Relaxed point defects in In3Ga5O12 (Ia-3d)

Each is one defect in a periodic cell, named by the atoms that it adds and removes. Nearby atoms may have rearranged, and its site needn't be the most stable one. Unless it was free, the lattice is the bulk crystal's, which may come from another functional.

One interstitial F atom (FGa20In12O48, charge +3, atomic moments summing to 1.8 μB), loosely relaxed in r2SCAN:
81
Lattice="6.0544 6.0544 -6.0544 6.0544 6.0544 6.0544 6.0544 -6.0544 -6.0544" pbc="T T T"
F 11.639 0.98 -10.187
Ga 10.533 -0.005 -8.963
O 13.303 2.38 -8.805
O 9.393 1.27 -8.364
Ga 12.1 3.051 -7.579
O 8.378 3.418 -7.249
O 7.87 -0.29 -6.809
O 12.734 4.282 -6.379
O 6.734 -4.063 -6.286
O 11.438 1.874 -6.345
Ga 9.084 -1.447 -6.079
In 9.131 1.574 -6.084
In 14.888 4.592 -6.107
Ga 12.141 0.064 -6.034
Ga 9.007 4.606 -5.987
O 6.811 1.836 -5.859
O 10.282 -0.238 -5.401
O 13.904 6.416 -5.36
O 7.774 5.832 -5.255
O 8.424 -2.636 -4.85
O 14.43 2.784 -4.862
O 5.53 4.848 -4.858
O 9.742 3.377 -4.833
In 6.08 -2.78 -4.53
In 12.073 3.066 -4.542
Ga 6.247 2.546 -4.337
O 6.369 -0.588 -4.244
O 12.391 0.701 -4.179
O 11.795 5.385 -4.227
O 8.716 1.235 -3.731
O 15.418 4.907 -3.708
O 9.403 7.305 -3.716
O 13.345 8.43 -3.38
O 4.821 2.261 -3.274
O 7.24 3.628 -3.288
In 10.57 0.013 -3.087
Ga 3.049 -2.96 -3.026
Ga 9.108 -2.976 -3.035
In 4.495 0.01 -2.977
Ga 7.555 0.02 -2.986
Ga 9.098 3.035 -2.984
Ga 15.095 3.053 -3.018
Ga 10.592 6.075 -3.044
In 13.598 6.116 -3.044
In 7.655 6.149 -2.92
O 4.866 -2.246 -2.708
O 10.897 2.308 -2.68
O 13.278 3.749 -2.746
O 8.791 -1.145 -2.321
O 2.635 1.26 -2.265
O 9.373 4.889 -2.344
O 5.848 5.474 -1.895
O 11.785 6.808 -1.863
O 6.331 0.708 -1.808
In 12.172 9.043 -1.623
In 6.062 3.066 -1.457
Ga 12.08 3.111 -1.527
O 8.416 2.738 -1.158
O 3.752 3.423 -1.232
O 9.803 8.868 -1.181
O 7.916 6.432 -0.658
O 4.139 -0.225 -0.62
O 10.295 0.249 -0.538
O 11.382 4.303 -0.338
Ga 12.172 0.252 -0.127
Ga 12.103 6.073 -0.064
Ga 5.997 0.054 0.022
In 3.077 1.618 0.026
In 9.083 4.592 0.017
Ga 9.126 7.633 0.024
Ga 9.102 1.553 0.061
O 5.352 1.891 0.319
O 6.746 4.291 0.279
O 11.24 9.848 0.513
O 10.315 6.432 0.705
O 9.806 2.796 1.211
Ga 6.077 3.092 1.495
O 8.764 4.92 2.35
O 4.885 3.778 2.714
Ga 7.543 6.072 3.068
O 6.345 5.339 4.313

One interstitial F atom (FGa20In12O48, atomic moments summing to 0.9 μB), loosely relaxed in r2SCAN:
81
Lattice="6.0544 6.0544 -6.0544 6.0544 6.0544 6.0544 6.0544 -6.0544 -6.0544" pbc="T T T"
O 11.814 0.51 -10.272
Ga 10.568 -0.099 -8.994
O 13.243 2.412 -8.845
F 10.326 1.734 -8.635
O 8.985 0.197 -7.613
Ga 12.045 3.082 -7.612
O 8.523 3.318 -7.285
O 7.467 -0.987 -6.735
O 12.79 4.253 -6.385
O 6.735 -4.156 -6.321
O 11.439 1.874 -6.337
Ga 9.154 -1.468 -6.15
In 15.144 4.542 -6.104
Ga 9.127 4.585 -6.079
Ga 6.081 6.046 -6.043
In 9.178 1.586 -5.929
O 6.892 1.758 -5.778
O 7.917 5.772 -5.412
O 13.951 6.375 -5.384
O 10.282 -0.297 -5.296
O 8.534 -2.702 -4.881
O 14.469 2.741 -4.903
O 9.798 3.401 -4.839
In 6.068 -2.949 -4.562
Ga 6.141 2.985 -4.582
In 12.118 3.033 -4.563
O 6.403 -0.636 -4.266
O 12.408 0.731 -4.227
O 11.775 5.398 -4.239
O 15.459 4.864 -3.826
O 8.815 1.24 -3.698
O 9.358 7.26 -3.706
O 4.894 2.341 -3.398
O 7.279 3.704 -3.341
O 13.477 8.341 -3.333
Ga 3.082 -2.82 -3.083
Ga 7.598 0.022 -3.053
In 13.56 5.976 -3.13
In 7.546 6.064 -3.06
In 10.631 0.026 -2.997
In 4.575 0.104 -3.048
Ga 9.119 3.06 -2.99
Ga 10.579 6.09 -3.026
O 13.3 3.671 -2.84
O 4.886 -2.038 -2.724
O 10.93 2.374 -2.686
O 8.824 -1.168 -2.379
O 2.743 1.243 -2.354
O 9.372 4.896 -2.337
O 6.406 0.734 -1.848
O 5.775 5.328 -1.782
O 11.818 6.784 -1.849
In 6.088 3.033 -1.513
Ga 12.151 3.12 -1.501
In 12.18 9.058 -1.538
O 3.787 3.337 -1.26
O 8.413 2.73 -1.176
O 9.745 8.795 -1.243
O 4.238 -0.221 -0.678
O 10.299 0.29 -0.666
O 7.867 6.393 -0.717
O 11.269 4.233 -0.315
Ga 9.067 7.596 -0.051
Ga 6.071 0.029 -0.03
Ga 9.125 1.529 0.022
In 3.047 1.562 0.009
In 9.056 4.572 -0.028
Ga 6.065 6.065 0.019
Ga 12.041 6.073 -0.004
O 11.519 10.193 0.222
O 5.427 1.858 0.321
O 6.789 4.244 0.336
O 10.28 6.43 0.671
O 9.804 2.756 1.207
Ga 6.166 3.007 1.536
O 8.746 4.952 2.263
O 4.969 3.666 2.759
Ga 3.057 3.051 2.987
Ga 7.574 6.135 3.019
Ga 9.113 9.09 2.968
O 6.4 5.415 4.22

One interstitial F atom (FGa20In12O48, charge +2, atomic moments summing to 0.9 μB), loosely relaxed in r2SCAN:
81
Lattice="6.0544 6.0544 -6.0544 6.0544 6.0544 6.0544 6.0544 -6.0544 -6.0544" pbc="T T T"
F 11.625 1.013 -10.161
Ga 10.534 -0.019 -8.982
O 13.304 2.37 -8.796
O 9.398 1.262 -8.364
Ga 12.103 3.044 -7.576
O 8.383 3.408 -7.244
O 7.875 -0.282 -6.786
O 12.751 4.27 -6.371
O 6.704 -4.068 -6.281
O 11.438 1.872 -6.339
Ga 9.08 -1.456 -6.073
In 9.12 1.563 -6.075
In 14.92 4.586 -6.11
Ga 12.135 0.054 -6.04
Ga 9.012 4.606 -5.991
O 6.801 1.838 -5.823
O 10.29 -0.255 -5.407
O 13.911 6.416 -5.363
O 7.811 5.862 -5.273
O 5.562 4.942 -4.9
O 8.419 -2.651 -4.847
O 14.412 2.771 -4.849
O 9.746 3.375 -4.839
In 6.08 -2.783 -4.526
In 12.078 3.062 -4.525
Ga 6.155 2.652 -4.375
O 6.369 -0.603 -4.238
O 12.388 0.689 -4.186
O 11.795 5.39 -4.227
O 8.764 1.209 -3.726
O 15.4 4.905 -3.704
O 9.41 7.305 -3.701
O 13.337 8.436 -3.37
O 4.808 2.262 -3.253
O 7.246 3.609 -3.295
In 10.573 0.011 -3.072
Ga 3.05 -2.966 -3.022
Ga 9.101 -2.988 -3.02
In 4.5 0.028 -2.963
Ga 7.564 0.029 -2.997
Ga 9.086 3.026 -2.994
Ga 15.091 3.055 -3.008
Ga 10.599 6.078 -3.035
In 13.61 6.098 -3.042
In 7.646 6.127 -2.936
O 4.869 -2.247 -2.701
O 10.897 2.326 -2.688
O 13.273 3.758 -2.726
O 9.377 4.887 -2.35
O 8.772 -1.164 -2.327
O 2.629 1.259 -2.253
O 5.846 5.469 -1.905
O 11.799 6.81 -1.858
O 6.351 0.7 -1.803
In 12.166 9.052 -1.597
In 6.074 3.046 -1.476
Ga 12.071 3.112 -1.522
O 8.422 2.744 -1.157
O 3.748 3.415 -1.219
O 9.779 8.849 -1.176
O 7.913 6.415 -0.658
O 4.162 -0.243 -0.632
O 10.284 0.273 -0.599
O 11.384 4.313 -0.332
Ga 12.165 0.24 -0.15
Ga 6.01 0.05 0.02
In 3.074 1.603 0.029
Ga 9.106 1.55 0.049
In 9.086 4.588 0.019
Ga 12.105 6.087 -0.047
Ga 9.108 7.629 0.031
O 5.351 1.886 0.319
O 6.736 4.278 0.277
O 11.264 9.908 0.439
O 10.308 6.434 0.706
O 9.795 2.797 1.211
Ga 6.068 3.089 1.5
O 8.772 4.919 2.354
O 4.88 3.771 2.724
Ga 7.55 6.081 3.059
O 6.359 5.344 4.294

One interstitial Ag atom (AgGa20In12O48, charge +1), loosely relaxed in r2SCAN:
81
Lattice="6.0544 6.0544 -6.0544 6.0544 6.0544 6.0544 6.0544 -6.0544 -6.0544" pbc="T T T"
O 11.925 0.078 -10.168
Ga 10.573 -0.232 -8.874
O 13.306 2.354 -8.848
O 9.418 1.156 -8.378
Ga 12.077 3.006 -7.616
O 8.424 3.327 -7.219
O 7.897 -0.315 -6.705
O 11.417 1.812 -6.397
O 12.779 4.193 -6.399
O 6.744 -4.212 -6.242
Ga 9.183 -1.465 -6.086
Ga 9.155 4.545 -6.072
In 15.125 4.537 -6.068
Ga 6.138 5.97 -6.084
Ga 12.104 6.023 -6.056
In 9.1 1.525 -6.048
O 6.748 1.855 -5.762
O 7.978 5.779 -5.456
O 13.91 6.304 -5.383
O 10.316 -0.276 -5.311
O 8.565 -2.676 -4.855
O 9.841 3.356 -4.86
O 14.434 2.736 -4.845
Ga 6.053 3.065 -4.558
Ag 4.718 -4.358 -4.525
In 6.491 -2.59 -4.535
In 12.115 3.037 -4.533
O 6.405 -0.518 -4.211
O 12.436 0.764 -4.205
O 11.814 5.353 -4.223
O 8.804 1.232 -3.755
O 15.381 4.83 -3.682
O 9.401 7.237 -3.701
O 7.287 3.772 -3.421
O 4.862 2.356 -3.344
O 13.262 8.368 -3.228
Ga 9.088 3.052 -3.077
In 10.605 0.019 -3.018
In 4.538 0.058 -3.01
Ga 7.615 0.101 -2.979
Ga 15.1 3.023 -3.01
In 7.635 6.013 -2.982
Ga 10.609 6.035 -3.031
In 13.616 6.046 -2.999
Ga 9.148 9.065 -2.994
O 4.867 -2.336 -2.824
O 10.889 2.338 -2.669
O 13.27 3.698 -2.667
O 8.765 -1.185 -2.359
O 2.713 1.258 -2.268
O 9.422 4.846 -2.294
O 6.381 0.729 -1.803
O 11.793 6.714 -1.821
O 5.769 5.246 -1.673
In 6.054 3.029 -1.506
Ga 12.084 2.996 -1.451
In 12.079 9.054 -1.505
O 8.268 2.741 -1.339
O 3.756 3.358 -1.21
O 9.743 8.766 -1.19
O 4.281 -0.312 -0.741
O 10.236 0.339 -0.688
O 7.872 6.4 -0.715
Ga 8.851 1.497 -0.189
O 11.437 4.226 -0.219
In 3.084 1.513 -0.001
In 9.037 4.612 -0.031
Ga 12.094 6.122 -0.015
Ga 9.065 7.584 0.022
Ga 6.08 6.066 0.066
O 11.392 10.237 0.218
O 5.382 1.838 0.332
O 6.798 4.263 0.41
O 10.264 6.374 0.691
O 9.157 2.85 1.102
Ga 6.091 3.028 1.547
O 8.802 4.956 2.448
O 4.88 3.723 2.75
Ga 8.993 3.118 3.077
Ga 7.569 6.135 3.064
O 6.352 5.401 4.21

One interstitial Ag atom (AgGa20In12O48, charge +3), loosely relaxed in r2SCAN:
81
Lattice="6.0544 6.0544 -6.0544 6.0544 6.0544 6.0544 6.0544 -6.0544 -6.0544" pbc="T T T"
O 11.584 0.15 -10.172
O 13.084 2.261 -9.031
Ga 10.471 -0.869 -8.809
Ag 11.276 1.515 -8.671
O 9.513 0.764 -8.245
Ga 12.52 3.548 -7.663
O 8.614 3.296 -7.296
O 7.837 -0.316 -6.803
O 11.648 1.986 -6.68
O 6.574 -4.241 -6.177
Ga 9.136 -1.444 -6.145
In 9.054 1.497 -6.067
O 12.865 4.382 -6.109
Ga 9.188 4.501 -6.031
In 15.12 4.504 -6.047
Ga 18.088 5.998 -6.037
O 6.858 1.87 -5.805
O 10.352 -0.193 -5.511
O 7.86 5.639 -5.36
O 13.833 6.639 -5.218
O 8.478 -2.706 -4.99
O 14.378 2.565 -4.898
O 9.855 3.213 -4.872
In 6.106 -2.659 -4.653
Ga 6.071 2.955 -4.566
In 12.108 3.056 -4.542
O 6.421 -0.53 -4.327
O 12.436 0.772 -4.281
O 11.758 5.44 -4.175
O 15.229 4.75 -3.93
O 9.317 7.262 -3.705
O 8.878 1.061 -3.636
O 4.817 2.316 -3.386
O 7.328 3.527 -3.365
O 13.315 8.57 -3.256
In 10.698 0.074 -3.084
Ga 15.004 2.943 -3.121
In 7.609 5.794 -3.13
In 13.581 6.084 -3.086
Ga 7.555 0.027 -3.002
In 4.573 0.146 -3.031
Ga 9.159 2.946 -3.001
Ga 10.567 6.107 -2.99
O 5.001 -2.034 -2.685
O 10.934 2.262 -2.678
O 13.24 3.668 -2.728
O 9.424 4.806 -2.412
O 8.166 -1.554 -2.282
O 2.671 1.298 -2.149
O 11.785 6.877 -1.868
O 6.385 0.75 -1.777
O 5.975 5.157 -1.791
In 6.223 2.967 -1.464
Ga 12.107 2.975 -1.481
O 3.803 3.747 -1.535
In 12.097 9.121 -1.516
O 9.742 8.812 -1.273
O 8.496 2.739 -1.138
O 7.947 6.358 -0.823
O 10.144 0.204 -0.718
O 4.237 -0.232 -0.584
O 11.394 4.291 -0.404
In 9.12 4.594 -0.062
Ga 12.112 6.149 -0.09
Ga 9.105 7.561 -0.09
Ga 6.185 6.084 -0.033
Ga 6.026 0.154 0.115
In 2.945 1.442 0.09
Ga 9.136 1.538 0.107
O 5.257 2.014 0.306
O 11.43 10.201 0.264
O 6.895 4.294 0.421
O 10.319 6.4 0.614
O 9.856 2.76 1.331
Ga 6.051 3.143 1.543
O 8.833 5.078 2.347
O 4.775 3.896 2.693
Ga 3.075 3.022 2.94
Ga 9.038 3.328 2.981
Ga 7.568 6.192 3.049
O 6.377 5.43 4.222

One interstitial Ag atom (AgGa20In12O48, charge -1), loosely relaxed in r2SCAN:
81
Lattice="6.0544 6.0544 -6.0544 6.0544 6.0544 6.0544 6.0544 -6.0544 -6.0544" pbc="T T T"
O 11.108 0.787 -10.808
Ga 10.606 0.104 -9.174
O 13.194 2.36 -8.777
O 9.426 1.286 -8.418
Ga 12.055 3.067 -7.525
O 8.448 3.327 -7.214
O 7.936 -0.242 -6.755
O 11.404 1.878 -6.299
O 12.778 4.239 -6.318
In 15.017 4.514 -6.154
Ga 9.109 -1.477 -6.098
Ga 6.119 0.039 -6.068
Ga 12.086 0.057 -6.007
In 9.082 1.574 -6.045
Ga 12.141 6.047 -5.994
Ga 8.991 4.538 -5.948
O 6.763 1.902 -5.736
O 10.28 -0.268 -5.372
O 14.006 6.378 -5.354
O 7.333 5.002 -5.303
O 8.378 -2.736 -4.978
O 14.476 2.739 -4.895
O 9.76 3.372 -4.758
Ag 7.287 7.212 -4.804
Ga 6.205 3.269 -4.593
In 12.114 3.036 -4.476
In 5.867 -2.71 -4.419
O 6.378 -0.586 -4.233
O 12.423 0.714 -4.157
O 11.864 5.36 -4.176
O 8.789 1.173 -3.682
O 15.445 4.905 -3.679
O 9.404 7.156 -3.726
O 4.978 2.45 -3.421
O 13.275 8.423 -3.323
In 10.562 -0.092 -3.14
In 4.542 0.077 -3.129
Ga 3.148 3.106 -3.113
O 7.332 3.648 -3.127
Ga 2.959 -2.917 -2.958
Ga 7.569 0.024 -2.967
Ga 10.635 6.017 -2.994
In 13.685 6.066 -3.028
Ga 9.16 2.955 -2.9
O 10.96 2.377 -2.707
O 13.398 3.697 -2.694
In 7.689 5.84 -2.661
O 4.811 -2.159 -2.61
O 8.633 -1.327 -2.375
O 2.923 1.269 -2.438
O 9.517 4.814 -2.149
O 5.738 5.532 -1.878
O 6.292 0.643 -1.803
O 11.849 6.73 -1.82
In 6.129 2.938 -1.522
Ga 12.228 2.934 -1.504
In 12.011 8.968 -1.547
O 9.735 8.618 -1.34
O 3.878 3.449 -1.249
O 8.489 2.643 -1.078
O 10.143 0.242 -1.005
O 12.929 1.316 -0.967
O 7.874 6.368 -0.562
O 4.149 -0.299 -0.506
O 11.615 4.156 -0.297
In 3.335 1.635 -0.227
Ga 9.146 7.571 0.021
Ga 9.31 1.471 0.142
In 8.99 4.532 0.094
O 6.697 4.254 0.25
O 11.091 10.137 0.222
O 5.461 1.827 0.305
O 10.313 6.298 0.643
O 9.708 2.919 1.27
Ga 6.067 3.079 1.512
O 8.695 4.965 2.429
O 4.721 3.688 2.571
Ga 2.964 2.964 2.961
Ga 7.528 6.193 3.236
O 6.289 5.065 4.076
Ga 5.79 5.79 5.785

One interstitial Ag atom (AgGa20In12O48, atomic moments summing to 0.8 μB), loosely relaxed in r2SCAN:
81
Lattice="6.0544 6.0544 -6.0544 6.0544 6.0544 6.0544 6.0544 -6.0544 -6.0544" pbc="T T T"
O 11.146 0.81 -10.801
Ga 10.599 0.119 -9.183
O 13.178 2.375 -8.8
O 9.415 1.29 -8.42
Ga 12.051 3.07 -7.525
O 8.432 3.333 -7.209
O 7.938 -0.246 -6.754
O 11.403 1.879 -6.304
O 12.774 4.239 -6.317
In 15.021 4.515 -6.151
Ga 9.116 -1.476 -6.102
Ga 6.124 0.032 -6.067
Ga 12.088 0.063 -6.017
In 9.08 1.572 -6.044
Ga 12.133 6.047 -5.989
Ga 8.982 4.533 -5.937
O 6.764 1.898 -5.734
O 10.283 -0.266 -5.376
O 14 6.378 -5.353
O 7.344 5.044 -5.27
O 8.407 -2.758 -4.989
O 14.484 2.739 -4.902
O 9.754 3.361 -4.757
Ag 7.311 7.248 -4.781
Ga 6.201 3.261 -4.59
In 12.115 3.031 -4.481
In 5.839 -2.708 -4.413
O 6.379 -0.596 -4.23
O 12.425 0.714 -4.163
O 11.86 5.359 -4.175
O 8.789 1.163 -3.675
O 15.448 4.912 -3.69
O 9.368 7.128 -3.688
O 4.977 2.442 -3.419
O 13.266 8.431 -3.325
In 10.565 -0.09 -3.137
In 4.539 0.081 -3.139
Ga 3.15 3.111 -3.124
O 7.331 3.644 -3.13
Ga 7.565 0.019 -2.959
Ga 10.639 6.005 -2.985
In 13.682 6.067 -3.03
Ga 9.164 2.942 -2.9
O 10.965 2.367 -2.706
O 13.401 3.695 -2.702
In 7.702 5.813 -2.663
O 4.801 -2.158 -2.605
O 8.632 -1.329 -2.369
O 2.919 1.269 -2.442
O 9.521 4.8 -2.147
O 5.756 5.564 -1.908
O 6.279 0.636 -1.801
O 11.852 6.727 -1.819
In 6.132 2.925 -1.523
Ga 12.238 2.925 -1.51
In 12.016 8.971 -1.545
O 3.883 3.457 -1.26
O 9.741 8.619 -1.338
O 8.479 2.643 -1.079
O 10.145 0.242 -0.991
O 12.947 1.319 -0.944
O 7.878 6.371 -0.577
O 4.126 -0.288 -0.486
In 3.334 1.643 -0.255
O 11.635 4.135 -0.287
Ga 9.153 7.566 0.018
Ga 9.298 1.472 0.137
In 8.978 4.531 0.094
O 6.687 4.255 0.233
O 11.107 10.141 0.223
O 5.446 1.827 0.31
O 10.315 6.285 0.636
O 9.702 2.914 1.268
Ga 6.063 3.087 1.507
O 8.696 4.964 2.418
O 4.72 3.688 2.573
Ga 2.969 2.968 2.968
Ga 9.002 3.141 3.1
Ga 7.53 6.188 3.225
O 6.29 5.076 4.079
Ga 5.798 5.799 5.792

One interstitial Ag atom (AgGa20In12O48, charge +2, atomic moments summing to 0.9 μB), loosely relaxed in r2SCAN:
81
Lattice="6.0544 6.0544 -6.0544 6.0544 6.0544 6.0544 6.0544 -6.0544 -6.0544" pbc="T T T"
O 11.922 0.109 -10.153
Ga 10.582 -0.32 -8.859
O 13.32 2.364 -8.849
O 9.485 1.166 -8.561
Ga 12.065 2.977 -7.625
O 8.452 3.294 -7.214
O 7.95 -0.253 -6.75
O 11.383 1.79 -6.414
O 12.772 4.174 -6.419
O 6.66 -4.208 -6.172
Ga 9.179 -1.454 -6.089
Ga 9.167 4.542 -6.08
Ga 6.17 5.949 -6.082
Ga 12.09 5.996 -6.068
In 9.109 1.537 -6.005
In 15.13 4.535 -6.043
O 6.743 1.854 -5.761
O 7.995 5.791 -5.47
O 13.88 6.295 -5.371
O 10.326 -0.287 -5.301
O 8.557 -2.66 -4.855
O 9.855 3.368 -4.851
O 14.418 2.727 -4.836
Ga 6.053 3.056 -4.554
Ag 4.656 -4.424 -4.533
In 6.48 -2.6 -4.533
In 12.116 3.039 -4.533
O 6.419 -0.523 -4.209
O 12.446 0.778 -4.213
O 11.805 5.339 -4.231
O 8.793 1.245 -3.765
O 15.376 4.801 -3.694
O 9.406 7.243 -3.702
O 7.289 3.798 -3.441
O 4.857 2.348 -3.34
O 13.268 8.378 -3.233
In 10.617 0.029 -3.061
Ga 9.083 3.063 -3.081
In 4.546 0.085 -3.026
Ga 7.626 0.1 -2.976
Ga 15.076 3.01 -3.001
In 7.65 6.026 -2.967
Ga 10.614 6.036 -3.036
In 13.614 6.05 -3.022
Ga 9.152 9.075 -2.987
O 4.871 -2.421 -2.894
O 10.869 2.305 -2.651
O 13.253 3.694 -2.648
O 8.827 -1.129 -2.314
O 9.43 4.848 -2.289
O 2.689 1.265 -2.229
O 6.399 0.734 -1.797
O 11.801 6.715 -1.828
O 5.793 5.222 -1.664
In 6.044 3.02 -1.505
In 12.063 9.038 -1.505
Ga 12.059 2.986 -1.442
O 8.246 2.765 -1.345
O 3.758 3.374 -1.215
O 9.742 8.776 -1.181
O 4.289 -0.334 -0.784
O 7.873 6.406 -0.72
O 10.246 0.405 -0.505
Ga 8.76 1.501 -0.204
O 11.444 4.24 -0.216
In 3.11 1.522 0.015
In 9.051 4.625 -0.043
Ga 12.101 6.127 -0.022
Ga 9.063 7.589 0.026
Ga 6.09 6.06 0.071
O 11.404 10.244 0.223
O 5.374 1.832 0.328
O 6.824 4.265 0.433
O 10.268 6.38 0.692
O 9.189 2.842 1.089
Ga 6.08 3.027 1.544
O 8.816 4.969 2.459
O 4.878 3.718 2.751
Ga 8.973 3.144 3.071
Ga 7.567 6.143 3.068
O 6.321 5.426 4.203

One interstitial Ni atom (Ga20In12NiO48, charge +2), loosely relaxed in r2SCAN:
81
Lattice="6.0544 6.0544 -6.0544 6.0544 6.0544 6.0544 6.0544 -6.0544 -6.0544" pbc="T T T"
O 11.802 0.787 -10.334
Ga 10.618 0.048 -9.095
Ga 9.093 3.043 -9.051
O 13.341 2.367 -8.858
O 9.425 1.235 -8.387
Ga 12.098 2.997 -7.598
O 8.396 3.383 -7.233
O 7.879 -0.269 -6.79
O 6.748 -4.196 -6.393
O 11.429 1.816 -6.377
O 12.792 4.208 -6.409
Ga 9.064 -1.48 -6.089
In 9.073 1.54 -6.067
In 15.123 4.555 -6.075
Ga 12.094 6.025 -6.067
Ga 12.044 -0.019 -5.965
Ga 9.089 4.571 -6.021
O 6.742 1.859 -5.778
O 7.845 5.825 -5.384
O 13.913 6.365 -5.376
O 10.24 -0.293 -5.341
O 8.4 -2.698 -4.89
O 14.453 2.753 -4.888
O 9.76 3.347 -4.843
In 5.997 -2.829 -4.605
Ga 6.028 3.03 -4.566
In 12.119 3.04 -4.567
O 6.367 -0.64 -4.262
O 11.766 5.358 -4.261
O 12.407 0.699 -4.213
Ni 7.567 7.086 -4.056
O 15.477 4.914 -3.757
O 9.385 7.301 -3.796
O 8.785 1.182 -3.723
O 4.846 2.342 -3.353
O 7.259 3.565 -3.292
O 13.331 8.403 -3.338
Ga 9.146 -2.937 -3.053
In 4.541 0.029 -3.057
Ga 15.142 3.085 -3.084
Ga 10.576 6.064 -3.07
In 13.623 6.082 -3.055
Ga 7.566 0.007 -3.038
In 10.596 0.009 -3.038
Ga 9.148 2.933 -3.006
O 13.316 3.766 -2.76
O 4.884 -2.307 -2.742
O 10.953 2.313 -2.733
O 2.72 1.235 -2.392
In 7.572 5.455 -2.429
O 8.773 -1.181 -2.342
O 9.522 4.78 -2.277
O 11.773 6.781 -1.883
O 6.345 0.675 -1.838
O 5.619 5.31 -1.758
In 6.002 2.891 -1.49
Ga 12.132 3.062 -1.549
In 12.124 9.101 -1.527
O 8.405 2.744 -1.176
O 3.712 3.375 -1.244
O 9.769 8.779 -1.227
O 4.192 -0.282 -0.714
O 10.247 0.322 -0.71
O 7.88 6.321 -0.538
O 11.429 4.267 -0.345
In 3.082 1.58 -0.201
Ga 12.048 0.027 -0.093
Ga 12.108 6.109 -0.054
Ga 9.064 1.521 0.016
Ga 9.113 7.593 -0.001
In 9.134 4.517 0.136
O 5.344 1.815 0.311
O 6.729 4.205 0.28
O 11.426 10.311 0.302
O 10.293 6.378 0.687
O 9.79 2.719 1.213
Ga 6.073 3.014 1.506
O 8.787 4.866 2.35
O 4.89 3.738 2.707
Ga 7.57 6.068 3.018
O 6.364 5.37 4.206

One interstitial Ni atom (Ga20In12NiO48, charge +4), loosely relaxed in r2SCAN:
81
Lattice="6.0544 6.0544 -6.0544 6.0544 6.0544 6.0544 6.0544 -6.0544 -6.0544" pbc="T T T"
O 11.299 0.938 -10.372
Ga 10.856 -0.737 -9.74
O 13.097 1.958 -8.881
Ni 11.303 1.449 -8.54
O 9.471 1.266 -8.371
Ga 12.582 3.33 -7.645
O 8.375 3.378 -7.252
O 7.9 -0.297 -6.747
O 11.565 1.826 -6.735
O 6.727 -4.234 -6.339
Ga 9.155 -1.481 -6.089
Ga 6.071 0.013 -6.064
In 9.069 1.519 -6.134
O 12.709 4.241 -6.125
Ga 9.068 4.532 -5.994
In 15.01 4.528 -5.999
Ga 12.062 6.091 -5.933
O 6.783 1.865 -5.759
O 10.333 -0.185 -5.482
O 5.348 4.437 -5.283
O 13.94 6.399 -5.332
O 7.838 5.758 -5.244
O 8.416 -2.692 -4.853
O 14.45 2.662 -4.888
O 9.761 3.206 -4.867
In 6.084 -2.911 -4.671
Ga 6.142 2.941 -4.489
In 12.102 3.058 -4.471
O 12.471 0.717 -4.258
O 6.273 -0.707 -4.189
O 11.835 5.391 -4.138
O 15.24 4.785 -3.7
O 8.8 1.011 -3.599
O 9.449 7.285 -3.627
O 13.273 8.486 -3.361
O 4.857 2.343 -3.325
O 7.25 3.687 -3.227
In 10.685 0.079 -3.099
In 4.509 0.155 -3.056
Ga 7.519 -0.096 -2.977
Ga 9.101 2.926 -2.983
Ga 15.066 2.978 -2.998
In 7.776 5.923 -3.008
In 13.669 6.083 -3.007
Ga 10.669 6.077 -2.949
O 4.994 -2.732 -2.733
O 10.92 2.269 -2.713
O 13.279 3.667 -2.712
O 9.496 4.785 -2.355
O 2.688 1.219 -2.264
O 8.128 -1.68 -2.197
O 5.727 5.718 -2.134
O 6.319 0.626 -1.78
O 11.867 6.82 -1.801
In 6.111 2.829 -1.464
Ga 12.1 3.008 -1.52
In 12.175 9.06 -1.547
O 8.402 2.652 -1.2
O 3.787 3.359 -1.215
O 9.929 8.875 -1.166
O 10.203 0.173 -0.785
O 7.958 6.334 -0.736
O 4.193 -0.304 -0.621
O 11.449 4.253 -0.36
Ga 12.119 0.043 -0.072
In 9.119 4.547 -0.057
In 3.046 1.53 0.018
Ga 9.136 1.497 0.032
Ga 6.129 6.103 -0.026
Ga 9.159 7.582 -0.042
O 6.67 4.26 0.162
O 5.334 1.847 0.381
O 10.316 6.376 0.664
O 9.682 2.86 1.146
Ga 6.029 3.141 1.482
O 8.884 4.919 2.435
O 4.808 3.922 2.665
Ga 3.161 3.027 2.976
Ga 9.025 3.08 2.998
Ga 7.589 6.054 3.057
O 6.384 5.308 4.263
